Relaxed structures from a DFT study of these cases:
- an O vacancy with added NH near the interface of amorphous Al2O3 on bixbyite In2O3(001)
- an O vacancy near the interface of amorphous Al2O3 on bixbyite In2O3(001)

They can include metastable forms and reference structures, such as a clean host or a free molecule. Learned potentials proposed many of the starting structures, and made any amorphous part.

A periodic cell (Al44HIn48NO137, charge +2), relaxed in r2SCAN:
231
Lattice="10.1571 0 0 0 10.1571 0 0 0 26.5713" pbc="T T T"
O 6.648 4.107 0.049
O 2.078 4.528 0.164
O 3.901 9.39 0.315
In 2.648 7.735 0.94
In 0.148 4.954 1.026
In 7.925 2.7 1.14
In 0.21 9.793 1.066
In 2.744 2.759 1.193
In 5.307 5.412 1.19
In 7.614 7.721 1.169
In 5.288 0.523 1.26
O 9.325 1.229 2.076
O 1.211 6.412 2.11
O 6.324 9.079 2.138
O 4.238 3.988 2.199
O 3.996 6.762 2.304
O 1.726 9.134 2.401
O 3.677 1.306 2.535
O 8.792 4.143 2.468
O 6.765 6.295 2.501
O 9.085 8.643 2.469
O 6.525 1.731 2.6
O 1.393 3.626 2.595
In 7.84 0.115 3.328
In 2.68 5.221 3.297
In 0.496 7.741 3.646
In 10.008 2.677 3.665
In 5.519 7.731 3.658
In 4.943 2.656 3.753
In 2.676 0.136 3.98
In 7.803 5.213 4.04
O 4.016 8.71 4.743
O 1.371 1.705 4.807
O 6.464 3.662 4.822
O 9.117 6.799 4.786
O 6.799 9.185 4.848
O 8.764 1.27 4.859
O 3.678 4.127 4.881
O 1.746 6.342 4.855
O 9.229 4.022 5.246
O 6.336 6.429 5.223
O 1.262 9.104 5.198
O 4.121 1.323 5.269
In 0.166 0.492 6.207
In 2.71 2.7 6.205
In 7.8 2.692 6.228
In 5.24 4.891 6.223
In 0.172 5.579 6.207
In 2.687 7.769 6.198
In 7.771 7.778 6.193
In 5.248 9.96 6.202
O 6.354 1.359 7.21
O 1.297 4.047 7.186
O 4.117 6.432 7.182
O 9.196 9.121 7.17
O 8.75 6.366 7.536
O 3.659 9.198 7.531
O 1.737 1.277 7.559
O 9.13 1.723 7.65
O 6.816 4.126 7.555
O 1.356 6.815 7.633
O 6.43 8.746 7.622
O 4.043 3.658 7.662
In 7.765 0.162 8.402
In 2.706 5.246 8.415
In 0.54 2.705 8.73
In 4.879 7.781 8.729
In 9.967 7.79 8.738
In 5.591 2.72 8.772
In 2.691 0.163 9.076
In 7.778 5.276 9.069
O 9.17 3.705 9.813
O 6.429 6.841 9.845
O 4.038 1.741 9.93
O 1.347 8.762 9.872
O 8.742 9.232 9.938
O 6.795 1.281 10.004
O 1.743 4.139 9.975
O 3.659 6.373 9.965
O 1.285 1.375 10.346
O 6.409 4.07 10.311
O 9.205 6.454 10.319
O 4.1 9.143 10.296
In 7.903 2.719 11.174
In 5.172 0.51 11.288
In 2.701 2.713 11.323
In 0.173 4.911 11.274
In 5.273 5.613 11.286
In 2.695 7.822 11.278
In 7.747 7.813 11.263
In 0.163 9.992 11.288
O 4.151 4.053 12.205
O 6.325 9.24 12.248
O 1.248 6.453 12.32
O 9.227 1.374 12.365
O 8.798 4.135 12.621
O 6.8 6.431 12.616
O 9.142 8.744 12.637
O 6.612 1.996 12.742
O 4.041 6.912 12.689
O 1.712 9.202 12.658
O 3.706 1.319 12.838
O 1.393 3.666 12.756
In 7.795 0.09 13.439
H 6.952 2.616 13.444
In 2.727 5.325 13.379
In 0.436 7.725 13.828
In 4.793 2.796 13.944
In 10.024 2.757 13.915
In 5.504 7.79 13.939
In 7.85 5.324 14.127
In 2.549 0.09 14.271
O 3.789 4.363 14.851
O 8.92 6.975 14.885
O 6.991 8.974 14.882
N 6.718 3.547 14.962
O 4.156 9.113 15.017
O 1.093 1.458 15.098
O 8.722 1.097 15.201
O 5.853 1.252 15.167
O 2.063 6.355 15.236
O 6.114 6.2 15.295
O 9.319 4.145 15.384
O 1.105 8.95 15.446
Al 7.321 1.999 15.81
Al 7.996 8.07 15.957
Al 4.762 0.224 16.09
Al 10.148 0.186 16.117
Al 6.012 4.731 16.242
O 3.381 1.311 16.268
Al 3.039 5.011 16.321
O 1.582 3.946 16.454
Al 1.671 7.372 16.68
Al 1.897 2.156 16.762
Al 0.018 4.808 16.791
O 9.119 9.072 16.926
O 4.612 4.13 17.154
O 0.128 6.54 17.253
O 7.465 4.881 17.382
O 7.032 7.636 17.361
O 0.615 1.118 17.547
O 5.616 9.986 17.54
O 7.34 2.081 17.57
O 2.973 6.266 17.608
O 1.407 8.581 18.009
Al 7.998 3.499 18.448
O 9.764 3.984 18.401
Al 7.451 6.312 18.401
Al 9.811 8.138 18.365
O 2.4 2.843 18.516
Al 5.848 8.419 18.499
Al 4.131 3.244 18.595
Al 6.513 0.867 18.723
O 4.155 8.213 18.954
Al 0.707 0.721 19.291
Al 3.733 6.42 19.316
O 5.944 6.522 19.257
Al 2.551 8.767 19.317
O 4.987 1.844 19.384
O 8.752 6.962 19.45
Al 1.071 3.595 19.489
O 6.808 9.429 19.584
O 9.705 9.53 19.635
O 6.88 3.95 19.716
O 4.174 4.601 19.71
O 2.408 0.297 19.776
O 7.681 1.471 20.039
O 2.151 7.261 20.132
O 0.251 2.184 20.223
O 1.791 4.726 20.648
Al 5.863 5.302 20.613
Al 8.196 9.873 20.674
Al 3.909 1.016 20.773
Al 6.465 2.578 20.914
O 4.345 6.357 21.206
Al 8.463 6.82 21.256
O 3.063 2.435 21.529
Al 3.59 4.227 21.493
Al 1.509 6.315 21.468
O 5.529 1.212 21.73
Al 9.28 2.292 21.652
O 7.194 5.736 21.745
O 5.403 3.935 21.785
O 7.842 8.408 21.809
O 3.703 9.486 21.767
O 9.953 6.154 21.969
O 9.115 0.555 22.055
O 7.755 3.007 22.08
Al 3.961 7.735 22.213
O 0.182 3.39 22.612
O 2.32 7.307 22.759
Al 1.872 2.796 22.92
O 1.448 0.928 22.952
Al 6.849 4.221 23.078
O 2.789 4.472 23.077
Al 2.9 10.139 23.193
Al 10.121 0.046 23.412
Al 9.88 4.971 23.39
Al 6.939 8.315 23.367
Al 5.7 1.17 23.474
O 5.199 7.792 23.518
O 0.056 8.53 23.942
O 6.882 10.026 24.008
O 4.082 0.888 24.123
O 6.144 2.723 24.143
O 8.33 4.687 24.139
O 5.968 5.359 24.208
O 0.844 5.811 24.506
O 7.88 7.319 24.451
Al 1.704 7.63 24.493
O 2.493 9.27 24.62
O 1.722 2.992 24.693
O 9.482 1.02 24.812
Al 4.861 6.565 24.899
Al 2.43 4.778 24.951
O 3.136 6.733 25.308
Al 7.905 0.356 25.4
Al 7.43 5.702 25.358
Al 9.396 7.743 25.394
Al 0.489 2.167 25.607
O 4.224 4.522 25.588
Al 3.229 0.395 25.74
Al 5.399 3.156 25.669
O 6.019 6.781 26.299
O 0.866 8.011 26.292
O 8.579 9.133 26.317
O 4.265 1.93 26.448
O 6.918 1.264 26.482
O 8.788 6.311 26.545
O 1.608 1.078 26.56
O 9.655 3.224 26.554

A periodic cell (Al44HIn48NO137, charge +3, net moment 1 μB), relaxed in r2SCAN:
231
Lattice="10.1571 0 0 0 10.1571 0 0 0 26.5713" pbc="T T T"
O 6.692 4.152 0.059
O 2.119 4.549 0.165
O 3.907 9.376 0.311
In 0.186 4.97 1.009
In 2.646 7.748 0.974
In 0.22 9.822 1.071
In 7.957 2.736 1.163
In 2.756 2.783 1.189
In 5.309 5.428 1.183
In 7.629 7.739 1.186
In 5.272 0.519 1.285
O 9.327 1.249 2.076
O 1.226 6.429 2.112
O 6.333 9.095 2.143
O 4.265 3.992 2.195
O 4.006 6.768 2.315
O 1.729 9.153 2.408
O 3.678 1.316 2.544
O 8.823 4.168 2.479
O 6.771 6.305 2.501
O 9.097 8.663 2.472
O 6.536 1.736 2.583
O 1.412 3.637 2.602
In 7.848 0.127 3.331
In 2.695 5.225 3.298
In 0.5 7.747 3.647
In 4.953 2.66 3.749
In 10.027 2.692 3.669
In 5.53 7.731 3.662
In 2.684 0.141 3.987
In 7.812 5.217 4.038
O 4.025 8.71 4.742
O 1.378 1.703 4.811
O 6.477 3.658 4.818
O 9.126 6.801 4.786
O 6.811 9.186 4.85
O 8.776 1.273 4.858
O 3.688 4.125 4.88
O 1.753 6.339 4.854
O 6.346 6.427 5.226
O 1.271 9.101 5.201
O 4.135 1.323 5.271
O 9.235 4.021 5.252
In 0.172 0.485 6.201
In 2.719 2.694 6.198
In 7.809 2.687 6.222
In 5.25 4.883 6.214
In 0.183 5.574 6.199
In 2.696 7.761 6.188
In 7.781 7.774 6.188
In 5.257 9.954 6.197
O 6.365 1.348 7.211
O 1.302 4.037 7.183
O 4.125 6.42 7.175
O 9.207 9.113 7.176
O 8.759 6.357 7.534
O 3.67 9.183 7.526
O 1.743 1.266 7.556
O 9.133 1.711 7.65
O 6.82 4.113 7.552
O 1.369 6.804 7.632
O 6.442 8.737 7.625
O 4.049 3.647 7.658
In 7.776 0.15 8.395
In 2.712 5.23 8.398
In 0.546 2.689 8.716
In 4.891 7.759 8.709
In 9.977 7.772 8.725
In 5.593 2.702 8.755
In 2.693 0.139 9.06
In 7.791 5.256 9.055
O 9.174 3.682 9.81
O 6.436 6.817 9.84
O 4.044 1.712 9.915
O 1.353 8.736 9.877
O 8.75 9.219 9.946
O 6.797 1.256 10.009
O 1.752 4.119 9.968
O 3.671 6.341 9.955
O 1.286 1.349 10.342
O 6.415 4.047 10.302
O 9.217 6.437 10.315
O 4.105 9.108 10.283
In 7.894 2.697 11.158
In 7.754 7.794 11.238
In 5.175 0.471 11.257
In 2.708 2.685 11.296
In 0.18 4.885 11.253
In 5.281 5.583 11.262
In 2.713 7.785 11.253
In 0.171 9.963 11.273
O 4.17 4.011 12.194
O 6.332 9.219 12.244
O 1.269 6.412 12.319
O 9.215 1.33 12.352
O 8.8 4.109 12.602
O 6.827 6.416 12.606
O 1.403 3.63 12.744
O 4.061 6.873 12.671
O 9.15 8.686 12.66
O 1.729 9.172 12.655
O 3.704 1.264 12.813
O 6.613 2.003 12.776
In 7.797 0.06 13.427
In 2.76 5.276 13.358
H 6.988 2.61 13.465
In 0.499 7.722 13.782
In 4.774 2.724 13.922
In 10.034 2.699 13.864
In 5.508 7.759 13.929
In 7.826 5.285 14.086
In 2.573 0.055 14.267
O 3.802 4.296 14.844
O 7.044 8.898 14.847
N 6.755 3.52 15.028
O 8.998 6.938 14.999
O 4.172 9.073 15.015
O 1.073 1.383 15.07
O 8.702 1.042 15.205
O 5.817 1.241 15.199
O 2.148 6.341 15.223
O 9.217 4.026 15.323
O 6.162 6.181 15.269
O 1.08 8.885 15.467
Al 7.308 1.94 15.83
Al 7.973 8.071 16.019
Al 4.754 0.176 16.114
Al 10.138 0.17 16.102
O 3.354 1.245 16.257
O 1.542 3.858 16.33
Al 6.023 4.753 16.267
Al 2.992 4.962 16.299
Al 1.576 7.323 16.636
Al 1.893 2.112 16.735
Al 10.121 4.635 16.69
O 10.12 6.425 16.915
O 9.087 9.097 16.965
O 4.589 4.186 17.149
O 7.467 4.88 17.406
O 7.021 7.618 17.392
O 0.617 1.096 17.543
O 7.315 2.054 17.582
O 5.562 9.922 17.588
O 2.667 6.104 17.684
O 1.308 8.461 18.03
O 9.756 3.976 18.36
Al 7.545 6.321 18.425
O 2.383 2.881 18.477
Al 7.969 3.472 18.47
Al 9.726 8.358 18.488
Al 4.124 3.267 18.585
Al 5.824 8.335 18.594
Al 6.462 0.855 18.738
O 4.08 8.024 18.898
Al 0.73 0.82 19.315
Al 2.533 8.76 19.282
O 4.95 1.852 19.355
Al 3.386 6.302 19.396
O 6.163 6.637 19.419
O 8.877 7.017 19.436
Al 1.077 3.663 19.461
O 6.786 9.446 19.618
O 2.419 0.303 19.716
O 6.874 3.986 19.726
O 4.198 4.625 19.689
O 9.687 9.681 19.685
O 7.649 1.514 20.032
O 0.263 2.272 20.237
O 2.044 7.358 20.216
O 1.831 4.859 20.541
Al 5.866 5.367 20.624
Al 8.157 9.957 20.72
Al 3.905 1.054 20.768
Al 6.476 2.634 20.933
O 4.258 6.341 21.209
Al 8.455 6.848 21.269
O 3.052 2.489 21.5
Al 3.622 4.277 21.51
Al 1.482 6.355 21.553
O 5.525 1.257 21.715
Al 9.296 2.359 21.688
O 3.695 9.521 21.745
O 5.408 3.979 21.792
O 7.184 5.78 21.797
O 7.871 8.453 21.809
O 9.93 6.165 22.002
O 9.101 0.627 22.078
O 7.769 3.074 22.08
Al 3.944 7.765 22.197
O 0.202 3.446 22.625
O 2.319 7.356 22.797
O 1.454 0.952 22.937
Al 1.883 2.827 22.925
O 2.755 4.523 23.047
Al 6.834 4.27 23.105
Al 2.897 10.15 23.195
Al 10.12 0.083 23.422
Al 9.863 5 23.439
Al 6.963 8.359 23.361
Al 5.697 1.195 23.46
O 5.214 7.853 23.474
O 0.046 8.568 23.952
O 6.89 10.065 24.001
O 4.085 0.905 24.114
O 6.168 2.739 24.121
O 8.307 4.718 24.168
O 5.903 5.375 24.262
O 0.853 5.836 24.522
O 7.86 7.349 24.464
Al 1.707 7.646 24.53
O 2.506 9.282 24.627
O 1.746 3.011 24.693
O 9.489 1.066 24.812
Al 4.904 6.704 24.884
Al 2.459 4.803 24.962
O 3.178 6.702 25.288
Al 7.9 0.426 25.397
Al 7.413 5.716 25.397
Al 9.377 7.791 25.402
Al 0.508 2.196 25.616
O 4.279 4.399 25.573
Al 3.236 0.404 25.75
Al 5.529 3.037 25.729
O 6.018 6.831 26.317
O 0.873 8.028 26.291
O 8.564 9.198 26.325
O 6.868 1.396 26.414
O 4.271 1.901 26.467
O 8.792 6.352 26.549
O 1.615 1.09 26.559
O 9.665 3.245 26.555

A periodic cell (Al44HIn48NO137, charge +4), relaxed in r2SCAN:
231
Lattice="10.1571 0 0 0 10.1571 0 0 0 26.5713" pbc="T T T"
O 9.745 3.276 0.016
O 2.821 4.423 0.02
O 6.656 4.087 0.115
O 3.917 9.329 0.3
In 2.655 7.746 0.968
In 0.002 5.009 1.08
In 0.215 9.798 1.059
In 7.955 2.692 1.174
In 5.328 5.391 1.216
In 7.595 7.734 1.164
In 5.286 0.463 1.296
In 2.788 2.616 1.262
O 1.239 6.366 2.019
O 9.336 1.236 2.066
O 4.275 3.931 2.238
O 6.331 9.065 2.159
O 3.997 6.733 2.306
O 1.382 3.65 2.433
O 1.72 9.117 2.402
O 8.774 4.148 2.498
O 6.776 6.298 2.512
O 9.093 8.638 2.451
O 3.705 1.227 2.579
O 6.539 1.697 2.591
In 7.853 0.1 3.349
In 2.708 5.186 3.284
In 0.489 7.723 3.629
In 10.024 2.688 3.658
In 5.516 7.715 3.679
In 4.964 2.623 3.788
In 2.664 0.107 4.02
In 7.78 5.219 4.074
O 4.005 8.69 4.746
O 1.374 1.719 4.774
O 6.459 3.657 4.834
O 1.727 6.329 4.799
O 9.105 6.804 4.777
O 8.768 1.279 4.85
O 3.659 4.108 4.887
O 6.787 9.182 4.853
O 9.228 4.019 5.232
O 6.321 6.424 5.241
O 1.236 9.096 5.192
O 4.103 1.314 5.29
In 0.144 0.491 6.204
In 2.689 2.696 6.219
In 7.79 2.696 6.234
In 5.216 4.885 6.233
In 0.154 5.579 6.199
In 2.663 7.753 6.185
In 7.756 7.784 6.204
In 5.231 9.955 6.215
O 6.332 1.367 7.218
O 1.264 4.043 7.183
O 4.083 6.426 7.172
O 9.171 9.13 7.171
O 1.694 1.278 7.549
O 8.728 6.362 7.525
O 3.618 9.196 7.518
O 9.1 1.726 7.645
O 6.792 4.124 7.555
O 1.328 6.814 7.61
O 6.405 8.757 7.626
O 4.015 3.662 7.664
In 7.731 0.185 8.405
In 2.669 5.242 8.402
In 0.488 2.708 8.733
In 4.833 7.785 8.707
In 9.939 7.792 8.724
In 5.556 2.723 8.772
In 2.636 0.152 9.062
In 7.741 5.284 9.061
O 9.109 3.699 9.835
O 6.378 6.848 9.805
O 3.982 1.737 9.906
O 1.299 8.762 9.87
O 8.707 9.262 9.924
O 6.743 1.304 10.045
O 1.707 4.132 9.959
O 3.602 6.375 9.957
O 1.224 1.371 10.345
O 6.348 4.094 10.305
O 9.153 6.473 10.306
O 4.053 9.129 10.283
In 7.806 2.76 11.218
In 0.143 4.921 11.235
In 5.189 5.619 11.246
In 7.676 7.873 11.193
In 5.103 0.5 11.261
In 2.657 2.702 11.302
In 2.648 7.824 11.275
In 0.108 9.996 11.287
O 4.098 4.05 12.233
O 1.222 6.434 12.29
O 6.287 9.308 12.266
O 9.1 1.373 12.374
O 6.694 6.523 12.519
O 8.82 4.178 12.64
O 9.089 8.719 12.621
O 1.349 3.639 12.735
O 3.985 6.908 12.709
O 1.655 9.194 12.659
O 3.65 1.273 12.799
O 6.519 2.33 12.915
In 2.698 5.293 13.343
In 7.763 0.042 13.476
H 7.065 2.782 13.605
In 0.397 7.701 13.788
In 10.001 2.707 13.867
In 7.757 5.452 13.917
In 4.624 2.718 13.986
In 5.443 7.766 13.985
In 2.515 0.054 14.281
O 3.562 4.209 14.926
O 8.925 6.88 14.898
O 6.98 8.889 14.9
O 4.171 9.148 15.011
O 1.038 1.434 15.064
O 8.698 0.96 15.217
N 7.554 3.648 15.225
O 6.074 6.005 15.178
O 1.952 6.379 15.169
O 5.818 1.431 15.258
O 1.052 8.913 15.436
O 9.056 3.828 15.526
Al 7.375 1.914 15.887
Al 8.03 8.03 15.979
Al 10.134 0.156 16.133
Al 4.763 0.266 16.097
O 3.321 1.307 16.17
Al 2.674 5.027 16.198
O 1.251 3.95 16.371
Al 6.376 4.745 16.354
Al 1.55 7.378 16.637
Al 1.842 2.193 16.698
Al 9.844 4.792 16.951
O 9.117 9.05 16.97
O 5.083 3.903 17.108
O 0.038 6.539 17.273
O 7.05 7.533 17.349
O 0.628 1.123 17.539
O 7.829 4.915 17.496
O 7.431 2.018 17.622
O 2.823 6.131 17.572
O 5.602 9.956 17.55
O 1.43 8.58 17.973
O 2.491 2.949 18.362
Al 9.851 8.173 18.42
Al 4.272 3.263 18.485
Al 7.626 6.346 18.506
Al 5.894 8.353 18.534
O 9.809 3.92 18.562
Al 6.513 0.866 18.719
Al 8.083 3.332 18.661
O 4.166 8.048 18.879
Al 2.619 8.77 19.246
Al 0.77 0.729 19.281
Al 3.516 6.322 19.288
O 5.026 1.85 19.37
O 6.19 6.641 19.416
Al 1.184 3.575 19.485
O 8.894 7.023 19.54
O 4.244 4.632 19.605
O 6.86 9.473 19.576
O 9.759 9.574 19.648
O 2.495 0.308 19.688
O 6.895 3.997 19.741
O 7.761 1.588 20.023
O 2.093 7.31 20.098
O 0.377 2.166 20.262
O 1.882 4.794 20.583
Al 5.894 5.362 20.619
Al 3.938 1.05 20.733
Al 8.253 9.897 20.671
Al 6.473 2.637 20.94
O 4.284 6.321 21.179
Al 8.472 6.838 21.311
Al 3.623 4.276 21.436
Al 1.485 6.353 21.444
O 3.07 2.468 21.47
Al 9.287 2.325 21.632
O 5.551 1.238 21.709
O 3.711 9.496 21.724
O 5.405 3.973 21.774
O 7.195 5.769 21.819
O 7.882 8.451 21.811
O 9.963 6.15 22.007
O 9.13 0.593 22.057
O 7.762 3.043 22.118
Al 3.956 7.738 22.166
O 0.207 3.414 22.587
O 2.307 7.325 22.727
Al 1.894 2.802 22.89
O 1.481 0.948 22.975
O 2.827 4.468 23.031
Al 6.821 4.281 23.114
Al 2.925 10.133 23.167
Al 6.961 8.374 23.34
Al 10.135 0.084 23.41
Al 5.702 1.204 23.449
Al 9.872 4.959 23.407
O 5.221 7.854 23.455
O 0.069 8.566 23.944
O 6.894 10.074 23.998
O 4.094 0.888 24.108
O 6.108 2.751 24.152
O 8.331 4.711 24.175
O 5.926 5.364 24.288
O 0.862 5.79 24.532
O 7.871 7.379 24.458
Al 1.716 7.633 24.472
O 2.545 9.239 24.594
O 1.716 3.069 24.681
O 9.497 1.07 24.814
Al 2.454 4.841 24.774
Al 4.933 6.694 24.851
O 3.185 6.644 25.175
Al 7.408 5.756 25.327
Al 7.908 0.42 25.38
Al 9.389 7.806 25.39
Al 0.524 2.196 25.599
Al 3.263 0.351 25.719
Al 5.546 2.951 25.795
O 4.138 4.399 25.826
O 6.015 6.821 26.326
O 0.89 8.013 26.27
O 8.575 9.201 26.322
O 6.876 1.384 26.408
O 1.635 1.076 26.537
O 4.285 1.817 26.485
O 8.775 6.354 26.538

A periodic cell (Al44HIn48NO137), relaxed in r2SCAN:
231
Lattice="10.1571 0 0 0 10.1571 0 0 0 26.5713" pbc="T T T"
O 6.484 4.046 0.11
O 1.985 4.514 0.289
O 3.891 9.495 0.345
In 2.694 7.79 0.944
In 7.888 2.716 1.105
In 0.097 4.974 1.086
In 7.61 7.772 1.135
In 0.223 9.849 1.053
In 5.306 0.594 1.238
In 2.716 2.783 1.246
In 5.365 5.449 1.267
O 9.329 1.26 2.08
O 1.214 6.451 2.134
O 6.318 9.113 2.126
O 4.213 4.046 2.225
O 4.019 6.809 2.334
O 1.731 9.188 2.402
O 3.68 1.347 2.544
O 8.747 4.149 2.473
O 6.81 6.357 2.523
O 9.086 8.676 2.46
O 6.519 1.76 2.618
O 1.38 3.647 2.683
In 7.839 0.138 3.312
In 2.669 5.26 3.31
In 0.493 7.777 3.64
In 9.985 2.684 3.676
In 5.531 7.778 3.664
In 4.934 2.691 3.76
In 2.676 0.165 3.986
In 7.805 5.24 4.056
O 1.362 1.714 4.821
O 6.458 3.695 4.819
O 9.12 6.824 4.789
O 4.014 8.738 4.753
O 6.804 9.205 4.843
O 8.755 1.282 4.855
O 3.671 4.154 4.898
O 1.742 6.371 4.875
O 6.329 6.453 5.229
O 1.262 9.121 5.2
O 4.11 1.348 5.269
O 9.222 4.044 5.252
In 0.169 0.507 6.211
In 2.698 2.72 6.213
In 7.792 2.709 6.222
In 5.232 4.912 6.233
In 0.17 5.6 6.216
In 2.681 7.791 6.212
In 7.768 7.791 6.198
In 5.242 9.979 6.199
O 6.351 1.377 7.159
O 1.285 4.064 7.193
O 4.109 6.452 7.187
O 9.201 9.128 7.165
O 6.807 4.139 7.547
O 8.74 6.373 7.535
O 3.656 9.219 7.537
O 1.737 1.294 7.568
O 9.137 1.733 7.62
O 1.349 6.831 7.646
O 6.424 8.762 7.61
O 4.036 3.674 7.664
In 7.773 0.175 8.38
In 2.698 5.255 8.429
In 0.52 2.712 8.746
In 4.879 7.8 8.737
In 5.586 2.719 8.765
In 9.957 7.798 8.754
In 2.703 0.192 9.095
In 7.771 5.266 9.079
O 9.126 3.68 9.805
O 6.427 6.845 9.828
O 6.816 1.293 9.902
O 4.037 1.752 9.934
O 1.347 8.786 9.867
O 8.73 9.231 9.934
O 1.734 4.134 9.976
O 3.65 6.394 9.957
O 1.278 1.382 10.347
O 6.366 4.081 10.303
O 9.196 6.452 10.305
O 4.116 9.164 10.305
In 7.821 2.733 11.246
In 5.236 0.52 11.29
In 0.151 4.891 11.268
In 5.255 5.631 11.293
In 2.684 7.847 11.277
In 7.741 7.795 11.28
In 0.148 10.009 11.292
In 2.696 2.705 11.355
O 4.134 4.069 12.216
O 1.229 6.465 12.262
O 6.299 9.136 12.3
O 9.25 1.408 12.368
O 6.491 1.732 12.547
O 8.779 4.153 12.548
O 6.766 6.429 12.601
O 9.12 8.776 12.623
O 4.011 6.937 12.677
O 1.68 9.2 12.673
O 3.643 1.336 12.843
O 1.388 3.679 12.771
In 2.709 5.338 13.335
In 7.771 0.162 13.384
In 5.039 2.691 13.776
In 0.406 7.705 13.806
In 9.984 2.771 13.93
In 5.469 7.885 13.935
In 7.809 5.314 14.093
In 2.518 0.125 14.26
N 6.471 3.84 14.781
O 8.834 7.015 14.781
O 3.824 4.589 14.91
O 4.087 9.12 15.017
O 1.048 1.428 15.092
O 7.04 9.167 15.057
O 8.695 0.977 15.236
O 5.746 1.248 15.223
H 7.073 3.162 15.227
O 9.288 4.204 15.223
O 1.858 6.353 15.165
O 5.992 6.469 15.362
O 1.057 8.908 15.488
Al 5.407 4.884 15.82
Al 7.96 7.976 15.964
Al 4.64 0.211 16.14
Al 10.126 0.155 16.104
Al 7.16 0.688 16.143
Al 2.728 5 16.243
O 3.275 1.237 16.378
O 1.399 3.88 16.426
Al 1.462 7.381 16.637
Al 1.813 2.13 16.779
Al 9.803 4.786 16.789
O 9.051 9.09 16.939
O 4.499 4.191 17.189
O 10.088 6.544 17.197
O 7.794 4.905 17.331
O 5.922 10.016 17.343
O 7.135 7.59 17.449
O 2.665 6.201 17.549
O 0.608 1.02 17.564
O 7.362 1.877 17.553
O 1.33 8.446 18.135
Al 7.897 3.401 18.283
O 9.68 3.724 18.299
Al 7.55 6.223 18.439
Al 9.709 8.124 18.399
O 2.373 2.794 18.486
Al 4.108 3.2 18.568
Al 5.891 8.26 18.566
O 4.195 8.47 18.581
Al 6.498 0.834 18.794
Al 2.834 5.83 19.245
Al 0.718 0.604 19.3
O 4.937 1.76 19.339
Al 0.941 3.485 19.324
Al 2.671 8.69 19.27
O 6.105 6.565 19.38
O 8.833 6.923 19.515
O 6.805 3.869 19.61
O 6.734 9.409 19.633
O 9.634 9.501 19.654
O 2.402 0.205 19.828
O 4.024 4.548 19.757
O 1.457 4.997 20.036
O 7.696 1.42 20.107
O 0.301 2.09 20.223
O 2.454 7.236 20.307
Al 5.93 5.361 20.657
Al 8.164 9.816 20.714
Al 3.923 0.976 20.774
Al 6.513 2.572 20.927
Al 8.562 6.785 21.297
Al 9.254 2.219 21.572
O 3.149 2.471 21.571
Al 3.821 4.252 21.58
O 4.501 6.121 21.562
Al 1.638 6.178 21.636
O 5.547 1.214 21.723
O 7.358 5.619 21.721
O 5.526 3.883 21.788
O 7.833 8.352 21.834
O 3.779 9.468 21.793
O 9.14 0.501 22.065
O 7.783 2.95 22.105
O 10.055 6.167 22.052
Al 4.012 7.672 22.213
O 0.128 3.369 22.5
O 2.386 4.689 22.509
Al 1.806 2.836 22.772
O 1.499 0.958 22.947
O 2.385 7.362 22.852
Al 6.985 4.233 23.093
Al 2.955 10.14 23.2
Al 0.016 0.071 23.417
Al 9.986 4.942 23.409
Al 6.921 8.31 23.396
Al 5.738 1.192 23.469
O 5.2 7.79 23.581
O 0.118 8.568 23.967
O 6.909 10.041 24
O 4.12 0.926 24.125
O 6.187 2.731 24.164
O 8.463 4.674 24.186
O 6.154 5.399 24.165
O 7.953 7.384 24.46
Al 1.764 7.71 24.543
O 1.671 3.193 24.561
O 0.884 5.871 24.571
O 2.505 9.355 24.665
O 9.517 1.069 24.794
Al 4.851 6.381 24.871
O 4.104 4.587 25.206
Al 2.334 4.895 25.195
Al 7.505 5.794 25.274
Al 7.944 0.378 25.378
Al 9.456 7.784 25.405
O 3.143 6.811 25.467
Al 0.496 2.281 25.557
Al 5.275 3.292 25.554
Al 3.249 0.488 25.741
O 6.029 6.737 26.294
O 0.887 8.085 26.334
O 8.622 9.166 26.309
O 4.239 2.034 26.428
O 1.619 1.199 26.514
O 6.967 1.194 26.526
O 9.617 3.249 26.552
O 8.808 6.348 26.554
